Relaxed point defects in Ba4As2Te (I-42d)

Each is one defect in a periodic cell, named by the atoms that it adds and removes. Nearby atoms may have rearranged, and its site needn't be the most stable one. Unless it was free, the lattice is the bulk crystal's, which may come from another functional.

One interstitial Ba atom (As16Ba33Te8, charge +1, atomic moments summing to 0.4 μB), relaxed in r2SCAN+rVV10:
57
Lattice="0 10.1051 -10.0459 10.1051 0 -10.0459 -10.1051 0 -10.0459" pbc="T T T"
As -1.387 7.545 -23.923
Ba 2.062 9.165 -22.859
Te -5.189 10.082 -22.512
Ba -4.341 6.811 -21.949
As 2.53 6.312 -21.366
Ba 0.693 3.336 -20.876
Ba -0.779 6.838 -20.796
Ba -6.834 9.309 -19.389
Ba 3.336 9.4 -19.302
As -3.765 7.58 -18.832
As 6.29 7.577 -18.826
Ba -6.804 5.751 -18.25
Ba -3.297 4.356 -18.249
Ba 3.311 5.817 -18.24
Te -0.02 5.176 -17.658
Ba 0.988 2.052 -17.322
Ba 9.12 8.055 -17.326
Ba -0.755 8.383 -16.931
As 2.53 8.797 -16.286
As -2.581 1.372 -16.245
As -7.52 8.737 -16.245
Ba -5.816 1.787 -15.685
Ba -4.286 8.319 -15.683
Ba 4.333 1.736 -15.629
Ba 5.776 8.37 -15.628
Ba 0.001 -0.001 -15.071
Te -5.051 5.053 -15.071
Te 5.055 5.053 -15.082
Ba -1.738 4.313 -14.509
Ba 8.323 4.272 -14.457
Ba -8.364 5.794 -14.508
Ba 1.786 5.835 -14.458
As 1.388 2.562 -13.877
As -8.796 2.538 -13.845
As -1.306 7.568 -13.846
Ba 1.717 9.371 -13.213
Ba -2.057 0.945 -12.812
Te 5.194 0.026 -12.468
Ba -5.824 3.31 -11.899
Ba 4.345 3.297 -11.904
Ba -4.278 6.798 -11.9
As -2.526 3.798 -11.32
As 7.587 3.77 -11.311
As 2.523 6.339 -11.311
Ba -0.689 6.77 -10.833
Ba 0.782 3.27 -10.748
Te 0.002 0.001 -10.009
Ba -3.333 0.705 -9.257
Ba 6.837 0.798 -9.344
As -6.287 2.53 -8.781
As 3.766 2.527 -8.787
Ba -3.306 4.289 -8.193
Te 0.024 4.932 -7.611
Ba 0.758 1.724 -6.885
As -2.527 1.311 -6.241
Ba -1.712 0.736 -3.169
Te 0.002 0.001 -0.029

Te in place of one Ba atom (As16Ba31Te9, charge +2), loosely relaxed in r2SCAN+rVV10:
56
Lattice="0 10.1051 -10.0459 10.1051 0 -10.0459 -10.1051 0 -10.0459" pbc="T T T"
Ba -0.755 8.37 -26.939
As 2.498 8.934 -26.298
As -1.328 7.535 -23.819
Ba 1.739 9.283 -23.128
Te -5.072 10.096 -22.566
Ba -4.241 6.788 -22.01
As 2.546 6.356 -21.371
Ba 0.681 3.298 -20.776
Ba -0.721 6.786 -20.708
Te 0.029 0.016 -20.066
Te 0.003 10.062 -20.08
Ba -6.801 9.388 -19.416
Ba 3.299 9.356 -19.398
As 6.375 7.543 -18.855
As -3.811 7.546 -18.848
Ba -3.294 4.314 -18.24
Ba -6.859 5.68 -18.228
Ba 3.316 5.776 -18.247
Te 0.031 5.046 -17.551
Ba 0.743 1.748 -16.972
Ba -0.723 8.38 -16.906
As -2.465 1.28 -16.278
As 2.517 8.771 -16.303
Ba 4.431 1.75 -15.752
Ba -5.759 1.735 -15.662
Ba -4.346 8.337 -15.72
Ba 5.769 8.31 -15.734
Te -5.07 5.064 -15.052
Te 5.003 5.016 -15.043
Ba -1.8 4.345 -14.513
Ba 8.329 4.275 -14.412
Ba -8.365 5.803 -14.437
Ba 1.745 5.922 -14.406
As -8.777 2.557 -13.842
As 1.144 2.591 -13.762
As -1.331 7.563 -13.775
Ba -1.785 0.64 -13.182
Ba 1.739 9.471 -13.23
Te 5.008 0.056 -12.551
Ba -5.881 3.309 -12.001
Ba -4.316 6.914 -11.936
Ba 4.13 3.283 -11.765
Te 0.307 3.537 -11.49
As -2.379 3.628 -11.338
As 7.543 3.721 -11.292
As 2.594 6.428 -11.286
Ba -0.669 6.799 -10.625
Ba -3.266 0.657 -9.388
Ba 6.826 0.742 -9.378
As -6.258 2.555 -8.845
As 3.93 2.474 -8.668
Ba -3.263 4.298 -8.141
Te -0.031 5.129 -7.485
Ba 0.775 1.873 -7.127
As -2.508 1.298 -6.293
Ba -1.779 0.735 -3.162

Te in place of one Ba atom (As16Ba31Te9, charge -2), loosely relaxed in r2SCAN+rVV10:
56
Lattice="0 10.1051 -10.0459 10.1051 0 -10.0459 -10.1051 0 -10.0459" pbc="T T T"
Ba -0.768 8.377 -26.97
As -1.282 7.581 -23.835
Ba 1.78 9.345 -23.243
Ba -4.228 6.804 -21.93
As 2.539 6.357 -21.323
Ba 0.67 3.24 -20.766
Ba -0.693 6.805 -20.724
Te 0.025 10.045 -20.071
Ba -6.783 9.352 -19.432
Ba 3.31 9.358 -19.391
As 3.727 2.527 -18.808
As -3.722 7.605 -18.799
As 6.339 7.602 -18.766
Ba -6.856 5.743 -18.273
Ba -3.313 4.336 -18.241
Ba 3.289 5.768 -18.204
Te -0.002 5.044 -17.583
Ba 0.775 1.731 -17.025
Ba -0.711 8.364 -16.899
As -2.488 1.321 -16.283
As -7.578 8.781 -16.312
As 2.536 8.778 -16.296
Ba 4.429 1.774 -15.703
Ba 5.768 8.347 -15.676
Ba -4.333 8.352 -15.709
Ba -5.773 1.765 -15.619
Te -5.108 5.091 -15.044
Te 5.041 5.067 -15.019
Ba -1.852 4.336 -14.494
Ba 8.32 4.292 -14.384
Ba -8.374 5.79 -14.399
Ba 1.709 5.734 -14.326
As 1.643 2.433 -14.077
As -1.325 7.57 -13.797
Ba -1.745 0.739 -13.163
Ba 1.788 9.364 -13.205
Te -5.015 0.028 -12.512
Te 5.053 0.07 -12.5
Te -0.004 3.367 -11.985
Ba -5.876 3.307 -11.876
Ba -4.258 6.863 -11.856
Ba 3.851 3.308 -11.721
As 7.553 3.728 -11.275
As 2.721 6.617 -11.338
As -2.807 3.855 -11.22
Ba -0.516 6.505 -10.725
Te -0.007 10.018 -10.055
Ba -3.243 0.777 -9.382
Ba 6.812 0.77 -9.366
As 3.914 2.488 -8.618
Ba -3.28 4.375 -8.122
Te -0.017 5.14 -7.43
Ba 0.79 1.882 -7.128
As -2.457 1.319 -6.288
As 1.283 2.53 -3.794
Ba -1.744 0.705 -3.176

Te in place of one Ba atom (As16Ba31Te9, charge -4), relaxed in r2SCAN+rVV10:
56
Lattice="0 10.1051 -10.0459 10.1051 0 -10.0459 -10.1051 0 -10.0459" pbc="T T T"
Ba -0.705 8.473 -26.94
As -1.283 7.661 -23.819
Ba 1.73 9.342 -23.324
Te -4.929 10.024 -22.551
Ba -4.279 6.606 -21.964
As 2.573 6.304 -21.355
As -2.4 3.701 -21.312
Ba 0.729 3.202 -20.777
Ba -0.684 6.689 -20.809
Te 0.23 9.761 -20.041
Ba -6.702 9.333 -19.465
Ba 3.459 9.305 -19.343
As -3.682 7.604 -18.874
As 6.44 7.605 -18.874
Ba -3.268 4.364 -18.279
Ba -6.916 5.709 -18.269
Ba 3.405 5.721 -18.275
Te 0.072 5.085 -17.629
Ba 0.761 1.78 -17.102
Ba -0.626 8.383 -16.938
As -7.523 8.79 -16.36
As -2.462 1.354 -16.292
As 2.637 8.715 -16.273
Ba -4.293 8.423 -15.814
Ba 5.912 8.396 -15.7
Ba 4.35 1.843 -15.631
Ba -5.667 1.809 -15.542
Te 5.138 5.103 -15.199
Te -5.071 5.161 -15.211
Ba -1.793 4.378 -14.526
Ba 1.848 5.794 -14.478
Ba 8.356 4.301 -14.41
Ba -8.289 5.785 -14.381
As 1.254 2.474 -14.127
As -1.243 7.585 -13.851
Ba 1.829 9.361 -13.224
Ba -1.576 1.062 -12.982
Te 4.966 0.207 -12.504
Ba -4.312 6.905 -11.996
Ba -6.012 3.186 -11.897
As -3.102 3.963 -11.687
Ba 2.825 3.12 -11.413
As 2.642 6.509 -11.37
Ba -0.618 6.503 -10.761
Te -0.284 3.171 -10.165
Te 0.038 9.98 -10.091
Ba -3.047 0.808 -9.455
Ba 6.832 0.851 -9.425
As -6.325 2.48 -8.759
As 4.01 2.434 -8.519
Ba -3.101 4.332 -8.414
Ba 0.824 1.922 -7.181
Te -0.02 5.28 -7.154
As -2.494 1.285 -6.3
As 1.265 2.504 -3.824
Ba -1.755 0.716 -3.193

Te in place of one Ba atom (As16Ba31Te9, charge +1, atomic moments summing to 0.5 μB), loosely relaxed in r2SCAN+rVV10:
56
Lattice="0 10.1051 -10.0459 10.1051 0 -10.0459 -10.1051 0 -10.0459" pbc="T T T"
Ba -0.76 8.371 -26.936
As 2.507 8.922 -26.309
As -1.316 7.538 -23.824
Ba 1.745 9.262 -23.146
Te -5.053 10.093 -22.565
Ba -4.225 6.78 -21.981
As 2.544 6.344 -21.37
Ba 0.672 3.3 -20.775
Ba -0.716 6.791 -20.707
Te 0.027 0.016 -20.068
Te 0.018 10.055 -20.086
Ba -6.791 9.388 -19.421
Ba 3.3 9.368 -19.393
As -3.786 7.545 -18.825
As 6.378 7.538 -18.842
Ba -3.287 4.303 -18.233
Ba -6.846 5.701 -18.237
Ba 3.319 5.779 -18.246
Te 0.034 5.05 -17.559
Ba 0.748 1.75 -16.962
Ba -0.723 8.377 -16.904
As -2.462 1.293 -16.284
As 2.53 8.768 -16.3
Ba 4.43 1.751 -15.751
Ba -5.752 1.734 -15.667
Ba -4.346 8.333 -15.718
Ba 5.77 8.306 -15.724
Te -5.078 5.066 -15.05
Te 4.995 5.017 -15.035
Ba -1.799 4.35 -14.506
Ba 8.323 4.284 -14.401
Ba -8.375 5.797 -14.444
Ba 1.713 5.886 -14.384
As 1.151 2.543 -13.782
As -8.784 2.556 -13.841
As -1.338 7.577 -13.774
Ba -1.768 0.65 -13.177
Ba 1.756 9.458 -13.23
Te 5.012 0.055 -12.547
Ba -5.886 3.302 -11.993
Ba -4.306 6.898 -11.915
Ba 4.079 3.282 -11.748
Te 0.235 3.595 -11.559
As -2.465 3.576 -11.353
As 7.534 3.71 -11.291
As 2.638 6.531 -11.306
Ba -0.645 6.784 -10.646
Ba -3.255 0.656 -9.387
Ba 6.82 0.747 -9.373
As -6.262 2.553 -8.836
As 3.927 2.487 -8.661
Ba -3.26 4.298 -8.155
Te -0.023 5.131 -7.484
Ba 0.782 1.875 -7.132
As -2.504 1.312 -6.29
Ba -1.774 0.735 -3.162

Te in place of one Ba atom (As16Ba31Te9, charge -1, atomic moments summing to 0.5 μB), relaxed in r2SCAN+rVV10:
56
Lattice="0 10.1051 -10.0459 10.1051 0 -10.0459 -10.1051 0 -10.0459" pbc="T T T"
Ba -0.765 8.371 -26.958
As 2.522 8.823 -26.344
As -1.29 7.57 -23.832
Ba 1.764 9.281 -23.209
Ba -4.227 6.807 -21.934
As 2.542 6.347 -21.343
Ba 0.658 3.264 -20.778
Ba -0.703 6.801 -20.717
Te 0.022 10.049 -20.068
Ba -6.783 9.357 -19.434
Ba 3.305 9.366 -19.382
As 3.77 2.536 -18.831
As -3.728 7.585 -18.795
As 6.352 7.571 -18.792
Ba -6.854 5.746 -18.272
Ba -3.304 4.326 -18.235
Ba 3.296 5.776 -18.218
Te 0.01 5.054 -17.574
Ba 0.761 1.733 -17.028
Ba -0.718 8.379 -16.897
As -2.466 1.319 -16.28
As 2.537 8.776 -16.294
Ba 4.399 1.771 -15.702
Ba 5.769 8.33 -15.685
Ba -4.336 8.353 -15.713
Ba -5.757 1.756 -15.631
Te 5.023 5.048 -15.02
Te -5.096 5.087 -15.044
Ba -1.828 4.348 -14.507
Ba 8.316 4.29 -14.382
Ba -8.377 5.782 -14.419
Ba 1.711 5.791 -14.325
As 1.469 2.447 -13.99
As -8.807 2.532 -13.843
As -1.332 7.579 -13.792
Ba -1.732 0.719 -13.16
Ba 1.796 9.389 -13.203
Te -5.007 0.022 -12.52
Te 5.034 0.065 -12.518
Ba -5.896 3.302 -11.924
Te 0.078 3.461 -11.87
Ba -4.266 6.878 -11.874
Ba 3.921 3.311 -11.711
As -2.724 3.722 -11.311
As 7.536 3.718 -11.277
As 2.716 6.617 -11.334
Ba -0.524 6.601 -10.711
Te 0.001 10.054 -10.047
Ba -3.254 0.717 -9.373
Ba 6.813 0.765 -9.363
As 3.921 2.491 -8.624
Ba -3.281 4.337 -8.143
Te -0.024 5.129 -7.449
Ba 0.791 1.873 -7.122
As -2.495 1.324 -6.279
Ba -1.751 0.717 -3.167

Te in place of one Ba atom (As16Ba31Te9, charge -3, atomic moments summing to 0.5 μB), relaxed in r2SCAN+rVV10:
56
Lattice="0 10.1051 -10.0459 10.1051 0 -10.0459 -10.1051 0 -10.0459" pbc="T T T"
Ba -0.7 8.459 -26.949
As -1.268 7.641 -23.831
Ba 1.754 9.332 -23.319
Te -4.937 10.03 -22.555
Ba -4.283 6.602 -21.956
As 2.596 6.303 -21.362
As -2.384 3.711 -21.305
Ba 0.744 3.22 -20.785
Ba -0.673 6.705 -20.797
Te 0.233 9.797 -20.04
Ba -6.716 9.347 -19.468
Ba 3.454 9.316 -19.338
As -3.686 7.593 -18.86
As 6.443 7.598 -18.862
Ba -3.275 4.352 -18.274
Ba 3.386 5.736 -18.268
Ba -6.852 5.774 -18.237
Te 0.066 5.086 -17.628
Ba 0.767 1.778 -17.11
Ba -0.625 8.384 -16.928
As -7.508 8.78 -16.359
As -2.475 1.344 -16.311
As 2.632 8.719 -16.272
Ba -4.273 8.405 -15.786
Ba 5.903 8.385 -15.699
Ba -5.701 1.778 -15.569
Ba 4.345 1.827 -15.64
Te 5.134 5.09 -15.175
Te -5.02 5.121 -15.117
Ba -1.719 4.35 -14.54
Ba 1.853 5.811 -14.473
Ba 8.373 4.31 -14.407
Ba -8.277 5.786 -14.394
As 1.231 2.464 -14.121
As -1.249 7.581 -13.834
Ba 1.826 9.367 -13.221
Ba -1.6 0.938 -13.067
Te 4.974 0.207 -12.503
Ba -4.296 6.943 -11.963
Ba -5.962 3.216 -11.917
As -2.981 3.929 -11.616
Ba 2.795 3.138 -11.428
As 2.631 6.507 -11.348
Ba -0.605 6.564 -10.738
Te -0.524 3.16 -10.325
Te 0.034 10.006 -10.091
Ba -3.084 0.768 -9.445
Ba 6.824 0.855 -9.429
As -6.31 2.496 -8.78
As 3.951 2.47 -8.532
Ba -3.15 4.332 -8.317
Ba 0.784 1.938 -7.211
Te 0.013 5.261 -7.222
As -2.493 1.295 -6.3
As 1.299 2.504 -3.832
Ba -1.747 0.73 -3.194

As in place of one Ba atom (As17Ba31Te8, charge +1), loosely relaxed in r2SCAN+rVV10:
56
Lattice="0 10.1051 -10.0459 10.1051 0 -10.0459 -10.1051 0 -10.0459" pbc="T T T"
Ba -0.764 8.361 -26.986
As 2.517 8.915 -26.335
As -1.308 7.543 -23.841
Ba 1.75 9.326 -23.205
Ba -4.249 6.773 -21.952
As 2.536 6.423 -21.367
Ba 0.643 3.29 -20.745
Ba -0.711 6.866 -20.706
Te -10.085 10.071 -20.072
Ba -6.778 9.368 -19.445
Ba 3.34 9.386 -19.387
As 6.373 7.523 -18.853
As -3.699 7.608 -18.822
Ba -6.851 5.732 -18.262
Ba 3.316 5.782 -18.265
Ba -3.284 4.332 -18.236
Te 0.043 5.049 -17.543
Ba 0.768 1.74 -16.944
Ba -0.744 8.385 -16.879
As -2.472 1.295 -16.337
As 2.514 8.792 -16.309
Ba 4.468 1.745 -15.77
Ba -5.739 1.755 -15.665
Ba -4.349 8.339 -15.73
Ba 5.757 8.299 -15.736
Te 4.987 5.006 -15.03
Te -5.076 5.08 -15.023
Ba -1.802 4.323 -14.519
Ba 8.318 4.289 -14.377
Ba -8.382 5.817 -14.427
Ba 1.747 5.95 -14.407
As -8.782 2.565 -13.805
As -1.327 7.556 -13.776
As 0.984 2.6 -13.65
Ba -1.836 0.602 -13.276
Ba 1.77 9.457 -13.194
Te 5.006 0.11 -12.559
Te -5.053 0.023 -12.534
Ba -5.904 3.32 -11.97
Ba -4.289 6.958 -11.931
Ba 3.852 3.333 -11.714
As 0.086 3.024 -11.415
As -2.313 3.57 -11.368
As 7.549 3.746 -11.273
As 2.64 6.541 -11.328
Ba -0.53 6.612 -10.682
Te 0.079 0.177 -10.137
Ba -3.242 0.711 -9.407
Ba 6.824 0.783 -9.417
As -6.254 2.557 -8.832
As 3.931 2.503 -8.647
Ba -3.249 4.307 -8.143
Te -0.012 5.12 -7.45
Ba 0.816 1.886 -7.056
As -2.475 1.313 -6.3
Ba -1.759 0.727 -3.164

As in place of one Ba atom (As17Ba31Te8, charge +3), loosely relaxed in r2SCAN+rVV10:
56
Lattice="0 10.1051 -10.0459 10.1051 0 -10.0459 -10.1051 0 -10.0459" pbc="T T T"
Ba -0.749 8.397 -26.906
As 2.497 8.934 -26.28
As -1.343 7.554 -23.781
Ba 1.734 9.32 -23.134
Te 5.023 10.103 -22.601
Te -5.099 10.052 -22.531
Ba -4.24 6.704 -22.019
As 2.538 6.344 -21.367
Ba 0.621 3.315 -20.758
Ba -0.703 6.82 -20.689
Te 0.027 10.096 -20.105
Ba 3.298 9.348 -19.394
Ba -6.781 9.466 -19.334
As -3.898 7.532 -18.873
As 6.34 7.538 -18.854
Ba -6.866 5.661 -18.253
Ba 3.344 5.755 -18.272
Ba -3.29 4.333 -18.208
Te 0.029 5.055 -17.569
Ba 0.772 1.766 -16.935
Ba -0.74 8.408 -16.927
As -2.466 1.298 -16.263
As 2.516 8.808 -16.288
Ba 4.439 1.777 -15.729
Ba -4.36 8.312 -15.73
Ba 5.769 8.316 -15.728
Ba -5.747 1.715 -15.637
Te -5.053 5.028 -15.009
Te 5.024 5.038 -15.032
Ba 1.737 5.923 -14.572
Ba -1.743 4.341 -14.481
Ba 8.349 4.284 -14.408
Ba -8.363 5.832 -14.442
As -8.812 2.556 -13.828
As -1.325 7.594 -13.789
As 1.173 2.64 -13.716
Ba 1.693 9.496 -13.248
Ba -1.773 0.666 -13.15
Ba -6.002 3.291 -11.992
Ba -4.343 6.891 -11.943
Ba 4.168 3.16 -11.779
As 0.675 3.752 -11.596
As 2.134 5.815 -11.363
As 7.527 3.731 -11.282
As -1.829 3.755 -11.256
Ba -0.812 6.834 -10.579
Te -10.047 0.02 -10.023
Ba -3.235 0.629 -9.402
Ba 6.841 0.734 -9.38
As -6.215 2.549 -8.824
As 3.982 2.468 -8.644
Ba -3.22 4.288 -8.153
Te -0.016 5.167 -7.426
Ba 0.78 1.895 -7.172
As -2.493 1.292 -6.308
Ba -1.799 0.743 -3.177

As in place of one Ba atom (As17Ba31Te8, charge -1), loosely relaxed in r2SCAN+rVV10:
56
Lattice="0 10.1051 -10.0459 10.1051 0 -10.0459 -10.1051 0 -10.0459" pbc="T T T"
Ba -0.769 8.369 -26.967
As 2.52 8.887 -26.336
As -1.298 7.542 -23.834
Ba 1.736 9.26 -23.192
Te -5.02 10.093 -22.562
Ba -4.241 6.748 -21.93
As 2.566 6.352 -21.351
Ba 0.712 3.266 -20.767
Ba -0.697 6.804 -20.711
Te 0.057 10.083 -20.093
Ba -6.789 9.38 -19.441
Ba 3.315 9.367 -19.372
As 6.363 7.531 -18.818
As -3.723 7.57 -18.792
Ba -3.288 4.311 -18.228
Ba -6.841 5.766 -18.249
Ba 3.323 5.779 -18.224
Te 0.04 5.056 -17.58
Ba 0.725 1.748 -16.944
Ba -0.705 8.389 -16.899
As -2.485 1.28 -16.307
As 2.54 8.777 -16.292
Ba 4.411 1.767 -15.738
Ba 5.77 8.303 -15.692
Ba -4.329 8.361 -15.712
Ba -5.742 1.751 -15.627
Te 4.969 5.016 -15.017
Te -5.071 5.095 -15.038
Ba -1.772 4.39 -14.498
Ba 8.295 4.302 -14.387
Ba -8.365 5.768 -14.414
Ba 1.649 5.807 -14.311
As -8.781 2.541 -13.837
As 1.05 2.481 -13.815
As -1.354 7.635 -13.792
Ba -1.745 0.716 -13.16
Ba 1.784 9.409 -13.204
Te 4.991 0.108 -12.535
Ba -5.78 3.302 -11.952
As 0.109 3.727 -11.879
Ba -4.261 6.933 -11.903
Ba 3.657 3.289 -11.664
As -2.433 3.536 -11.411
As 7.57 3.717 -11.267
As 2.698 6.606 -11.321
Ba -0.516 6.581 -10.714
Te 0.007 10.064 -10.03
Ba -3.219 0.665 -9.392
Ba 6.811 0.778 -9.39
As -6.252 2.55 -8.824
As 3.921 2.501 -8.601
Ba -3.235 4.291 -8.203
Te -0.014 5.14 -7.435
Ba 0.801 1.892 -7.139
As -2.505 1.336 -6.292
Ba -1.761 0.758 -3.162

As in place of one Ba atom (As17Ba31Te8, charge -3), loosely relaxed in r2SCAN+rVV10:
56
Lattice="0 10.1051 -10.0459 10.1051 0 -10.0459 -10.1051 0 -10.0459" pbc="T T T"
Ba -0.772 8.378 -26.986
As -1.266 7.596 -23.84
Ba 1.74 9.326 -23.265
Ba -4.213 6.745 -21.914
As -2.475 3.752 -21.287
As 2.54 6.369 -21.322
Ba 0.692 3.224 -20.773
Ba -0.684 6.82 -20.721
Te 0.049 10.085 -20.067
Ba -6.777 9.352 -19.431
Ba 3.324 9.356 -19.367
As 3.702 2.512 -18.788
As -3.706 7.615 -18.785
As 6.317 7.623 -18.748
Ba -3.292 4.346 -18.213
Ba -6.826 5.774 -18.237
Ba 3.308 5.766 -18.207
Te 0.018 5.07 -17.589
Ba 0.729 1.729 -17.09
Ba -0.701 8.382 -16.901
As -2.508 1.319 -16.299
As -7.573 8.779 -16.32
As 2.544 8.79 -16.281
Ba 4.385 1.795 -15.671
Ba -4.323 8.376 -15.698
Ba -5.756 1.779 -15.583
Ba 5.799 8.372 -15.644
Te -5.094 5.11 -15.032
Te 5.039 5.072 -15.019
Ba -1.797 4.341 -14.434
Ba 8.316 4.3 -14.38
Ba -8.367 5.772 -14.389
Ba 1.714 5.712 -14.343
As 1.466 2.41 -14.159
As -1.314 7.601 -13.81
Ba 1.803 9.346 -13.19
Ba -1.67 0.908 -13.099
Te -4.983 0.009 -12.496
Te 5.009 0.11 -12.493
As 0.225 3.398 -12.24
Ba -5.886 3.282 -11.851
Ba -4.232 6.858 -11.844
Ba 3.471 3.287 -11.644
As 2.763 6.624 -11.323
As -2.859 3.858 -11.239
Ba -0.439 6.284 -10.815
Te -0.024 9.963 -10.086
Ba -3.235 0.807 -9.385
Ba 6.793 0.804 -9.384
As 3.899 2.502 -8.566
Ba -3.283 4.391 -8.162
Te -0.007 5.139 -7.431
Ba 0.794 1.882 -7.111
As -2.487 1.332 -6.277
As 1.263 2.522 -3.807
Ba -1.753 0.715 -3.166

As in place of one Ba atom (As17Ba31Te8, charge +2, atomic moments summing to 0.5 μB), loosely relaxed in r2SCAN+rVV10:
56
Lattice="0 10.1051 -10.0459 10.1051 0 -10.0459 -10.1051 0 -10.0459" pbc="T T T"
Ba -0.749 8.398 -26.907
As 2.499 8.941 -26.285
As -1.358 7.556 -23.789
Ba 1.739 9.338 -23.143
Te 5.027 10.089 -22.603
Te -5.099 10.056 -22.531
Ba -4.252 6.701 -22.006
As 2.534 6.348 -21.367
Ba 0.613 3.313 -20.765
Ba -0.705 6.829 -20.701
Te 0.034 10.103 -20.103
Ba 3.301 9.354 -19.39
Ba -6.786 9.464 -19.336
As -3.882 7.541 -18.872
As 6.351 7.537 -18.849
Ba -6.869 5.651 -18.265
Ba 3.338 5.766 -18.269
Ba -3.287 4.323 -18.213
Te 0.023 5.061 -17.578
Ba 0.767 1.78 -16.913
Ba -0.73 8.404 -16.917
As -2.461 1.306 -16.27
As 2.528 8.792 -16.295
Ba 4.435 1.772 -15.732
Ba -4.352 8.314 -15.729
Ba 5.777 8.32 -15.73
Ba -5.751 1.717 -15.647
Te -5.055 5.031 -15.01
Te 5.022 5.038 -15.043
Ba -1.737 4.345 -14.468
Ba 1.735 5.907 -14.546
Ba 8.342 4.287 -14.403
Ba -8.367 5.835 -14.434
As -8.796 2.554 -13.832
As -1.337 7.6 -13.799
As 1.173 2.645 -13.728
Ba 1.692 9.483 -13.261
Ba -1.774 0.675 -13.154
Ba -5.994 3.296 -11.994
Ba -4.331 6.872 -11.927
Ba 4.156 3.154 -11.773
As 0.686 3.706 -11.546
As 2.167 5.841 -11.364
As -1.881 3.748 -11.271
As 7.516 3.722 -11.289
Ba -0.792 6.813 -10.602
Te -10.048 0.014 -10.019
Ba -3.229 0.65 -9.4
Ba 6.842 0.732 -9.37
As -6.222 2.552 -8.829
As 3.966 2.463 -8.646
Ba -3.219 4.291 -8.167
Te -0.016 5.169 -7.424
Ba 0.777 1.901 -7.156
As -2.495 1.303 -6.309
Ba -1.799 0.737 -3.178

As in place of one Ba atom (As17Ba31Te8, charge -2, atomic moments summing to 0.4 μB), loosely relaxed in r2SCAN+rVV10:
56
Lattice="0 10.1051 -10.0459 10.1051 0 -10.0459 -10.1051 0 -10.0459" pbc="T T T"
Ba -0.769 8.377 -26.978
As -1.278 7.575 -23.838
Ba 1.739 9.292 -23.244
Te -4.991 10.103 -22.551
Ba -4.226 6.74 -21.918
As -2.492 3.73 -21.301
As 2.565 6.356 -21.339
Ba 0.716 3.244 -20.771
Ba -0.68 6.808 -20.722
Te 0.056 10.075 -20.075
Ba -6.777 9.366 -19.44
Ba 3.325 9.359 -19.371
As 3.775 2.533 -18.826
As -3.711 7.592 -18.787
As 6.347 7.574 -18.785
Ba -3.293 4.329 -18.23
Ba -6.831 5.777 -18.235
Ba 3.314 5.777 -18.211
Te 0.027 5.068 -17.595
Ba 0.731 1.74 -17.027
Ba -0.699 8.386 -16.9
As -2.498 1.299 -16.306
As -7.572 8.817 -16.313
As 2.545 8.778 -16.289
Ba 4.367 1.788 -15.688
Ba 5.789 8.34 -15.668
Ba -4.321 8.373 -15.704
Ba -5.747 1.762 -15.606
Te 5 5.047 -15.008
Te -5.075 5.101 -15.035
Ba -1.773 4.362 -14.495
Ba 8.307 4.303 -14.381
Ba -8.358 5.766 -14.401
Ba 1.671 5.759 -14.315
As 1.242 2.452 -14.011
As -8.801 2.528 -13.847
As -1.332 7.619 -13.802
Ba 1.801 9.378 -13.201
Ba -1.697 0.822 -13.127
Te 5 0.111 -12.508
As 0.06 3.531 -12.016
Ba -5.802 3.299 -11.902
Ba -4.231 6.891 -11.876
Ba 3.494 3.292 -11.636
As -2.622 3.716 -11.339
As 2.732 6.62 -11.318
Ba -0.472 6.446 -10.759
Te -0.003 10.016 -10.062
Ba -3.23 0.725 -9.384
Ba 6.805 0.791 -9.389
As 3.902 2.504 -8.581
Ba -3.258 4.338 -8.186
Te -0.011 5.14 -7.428
Ba 0.796 1.886 -7.122
As -2.507 1.333 -6.284
Ba -1.754 0.744 -3.166

Ba in place of one Te atom (As16Ba33Te7, charge +2, atomic moments summing to 0.6 μB), loosely relaxed in r2SCAN+rVV10:
56
Lattice="0 10.1051 -10.0459 10.1051 0 -10.0459 -10.1051 0 -10.0459" pbc="T T T"
Ba -0.666 8.255 -26.809
As -1.316 7.519 -23.796
Ba 1.765 9.374 -23.281
Ba -4.305 6.911 -22
As 2.553 6.343 -21.319
Ba 0.95 3.317 -20.751
Ba -0.736 6.763 -20.72
Te -0.106 10.053 -20.142
Ba 3.049 9.226 -19.544
Ba -6.926 9.397 -19.494
As 6.744 7.77 -18.985
As 3.748 2.534 -18.874
As -3.718 7.547 -18.876
Ba -3.177 4.326 -18.193
Ba -6.807 5.813 -18.247
Ba 3.35 5.759 -18.218
Te 0.081 5.079 -17.562
Ba -0.761 8.348 -16.942
Ba 0.881 1.814 -16.821
As -2.421 1.258 -16.569
As 2.583 8.794 -16.405
As -7.556 8.804 -16.336
Ba 5.85 8.378 -15.856
Ba 4.381 1.777 -15.755
Ba -4.347 8.337 -15.786
Ba -5.855 1.783 -15.716
Te -4.984 5.043 -15.086
Te 5.129 5.08 -15.076
Ba -1.704 4.343 -14.413
Ba -8.274 5.78 -14.425
Ba 1.825 5.826 -14.418
Ba 8.396 4.248 -14.317
As -8.746 2.527 -13.838
As 1.345 2.563 -13.765
As -1.26 7.612 -13.763
Ba -1.737 0.739 -13.296
Ba 1.794 9.362 -13.281
Te -5.013 0.036 -12.644
Te 5.002 0.037 -12.627
Ba 4.236 3.375 -11.963
Ba -5.696 3.325 -11.94
Ba -4.24 6.906 -11.949
As -2.489 3.754 -11.317
As 2.582 6.413 -11.323
As 7.707 3.263 -11.13
Ba 0.712 3.197 -10.656
Ba -0.686 6.562 -10.732
Ba 8.978 0.187 -9.876
Ba -3.34 0.729 -9.439
Ba 5.955 0.956 -9.355
As 3.438 2.6 -8.785
Ba -3.24 4.325 -8.178
Te 0.012 5.027 -7.467
Ba 0.707 1.745 -6.898
As -2.538 1.321 -6.346
Ba -1.796 0.697 -3.318
